Relaxed structures: R-3 Mo3Te4(10-11) on R-3c Al2O3(01-12)

1 cell of Mo3Te4(10-11) on 2 of Al2O3(01-12), with [1-10-1] along [20-2-1]; the film is strained by −0.5% and −3.5% in the plane and +1.0% along its normal. The learned potential PET-MAD placed the film on the substrate, for up to three pairs of terminations. DFT then relaxed up to 6 Å on each side of the interface, with the rest of the substrate held and the rest of the film rigid, and the same atoms of each slab alone.

The interface (40 Al, 12 Mo, 60 O and 16 Te atoms), relaxed in r2SCAN+rVV10:
128
Lattice="4.7491 5.1145 0 -4.7491 5.1145 0 0 0 44.8" pbc="T T F"
O -0.766 3.574 7.241
O -1.608 6.132 7.239
O 3.141 6.132 7.239
O -0.766 8.689 7.241
Al -2.239 2.68 7.648
Al -0.135 5.237 7.648
Al 4.614 5.237 7.648
Al -2.239 7.795 7.648
O 0.93 1.597 8.154
O -3.304 4.154 8.154
O 1.445 4.154 8.154
O 0.93 6.712 8.154
Al 0.019 3.032 8.93
Al -2.392 5.589 8.929
Al 2.357 5.589 8.929
Al 0.019 8.146 8.93
O -1.639 2.291 9.378
O -0.735 4.849 9.379
O 4.014 4.849 9.379
O -1.639 7.406 9.378
O 0.736 3.118 10.656
O -3.111 5.676 10.655
O 1.638 5.676 10.655
O 0.736 8.232 10.656
Al -0.001 4.905 11.042
Al -2.373 7.463 11.041
Al 2.376 7.462 11.041
Al -0.001 10.02 11.042
O -0.92 1.233 11.749
O -1.454 3.791 11.749
O 3.295 3.791 11.749
O -0.92 6.348 11.749
Al 0 2.676 12.457
Al -2.375 5.233 12.457
Al 2.375 5.233 12.457
Al 0 7.79 12.457
O 1.647 1.909 12.812
O -4.022 4.466 12.812
O 0.727 4.466 12.812
O 1.647 7.023 12.812
O -0.727 2.763 14.158
O -1.647 5.32 14.158
O 3.102 5.32 14.158
O -0.727 7.878 14.158
Al 0 4.553 14.513
Al -2.374 7.11 14.513
Al 2.374 7.11 14.513
Al 0 9.668 14.513
O 1.454 3.438 15.221
O -3.829 5.995 15.221
O 0.92 5.995 15.221
O 1.454 8.553 15.221
Al 0 2.323 15.929
Al -2.374 4.881 15.929
Al 2.374 4.881 15.929
Al 0 7.438 15.929
O -0.727 4.114 16.284
O -1.647 6.671 16.284
O 3.102 6.671 16.284
O -0.727 9.228 16.284
O 0.727 2.411 17.629
O -3.102 4.968 17.629
O 1.647 4.968 17.629
O 0.727 7.525 17.629
Al 0 4.201 17.985
Al -2.374 6.758 17.985
Al 2.374 6.758 17.985
Al 0 9.315 17.985
O -1.455 3.086 18.673
O -0.919 5.647 18.684
O 3.825 5.637 18.689
O -1.451 8.197 18.687
Al -0.002 1.97 19.39
Al -2.372 4.528 19.384
Al 2.376 4.52 19.407
Al -0.003 7.085 19.402
O 0.73 3.761 19.776
O -3.106 6.322 19.77
O 1.636 6.309 19.79
O 0.736 8.868 19.767
O -0.74 2.025 21.045
O -1.643 4.598 21.043
O 3.103 4.547 21.094
O -0.739 7.184 21.106
Al 0.008 3.85 21.495
Al -2.4 6.404 21.494
Al 2.35 6.397 21.51
Al 0.022 8.964 21.469
O -3.834 5.272 22.206
O 1.451 2.732 22.252
O 0.907 5.293 22.266
O 1.413 7.852 22.267
Al -0.125 1.655 22.787
Al -2.265 4.203 22.781
Al -0.131 6.745 22.831
Al 2.467 4.2 22.875
O -0.776 3.332 23.149
O 3.111 5.888 23.145
O -1.64 5.875 23.184
O -0.754 8.418 23.409
Te 0.531 1.026 25.297
Te 1.681 4.14 25.749
Mo -0.39 8.712 25.807
Te -2.485 2.858 25.957
Te -0.879 6.154 26.612
Mo 3.435 5.692 27.213
Mo -3.379 5.019 27.495
Mo 2.85 3.222 28.052
Mo 0.68 7.693 28.237
Te 0.298 2.169 28.744
Te 1.86 5.4 29.467
Mo -0.23 9.827 29.57
Te -2.339 4.06 29.8
Te -1.007 7.315 30.442
Te 0.082 0.77 32.137
Te 1.374 4.03 32.806
Mo -0.74 8.495 33.004
Te 1.891 7.805 33.099
Te -1.24 5.955 33.944
Mo 3.083 5.545 34.3
Mo -3.763 4.899 34.523
Mo 2.463 3.126 35.151
Mo 0.32 7.612 35.426
Te -0.062 2.095 35.802
Mo 4.18 4.666 36.613
Te 1.524 5.344 36.672
Te -2.704 4.064 36.922
Te -1.389 7.398 37.607

The strained slab of R-3 Mo3Te4(10-11) alone (12 Mo and 16 Te atoms), relaxed in r2SCAN+rVV10:
28
Lattice="4.7491 5.1145 0 -4.7491 5.1145 0 0 0 25.92" pbc="T T F"
Te 0.301 0.879 6.674
Te 1.7 4.119 7.359
Te -2.538 2.895 7.615
Mo -0.42 8.682 7.624
Te -0.952 6.14 8.347
Mo 3.367 5.712 8.864
Mo -3.497 5.097 9.079
Mo 2.752 3.26 9.73
Mo 0.631 7.753 9.936
Te 0.219 2.222 10.33
Te 1.786 5.449 11.128
Mo -0.303 9.901 11.241
Te -2.406 4.167 11.414
Te -1.079 7.392 12.104
Te 0.01 0.848 13.799
Te 1.302 4.108 14.468
Mo -0.811 8.573 14.666
Te 1.819 7.883 14.761
Te -1.312 6.033 15.606
Mo 3.011 5.622 15.962
Mo -3.835 4.976 16.185
Mo 2.391 3.204 16.813
Mo 0.248 7.69 17.088
Te -0.134 2.173 17.464
Mo 4.108 4.744 18.275
Te 1.452 5.422 18.334
Te -2.776 4.141 18.583
Te -1.461 7.475 19.269
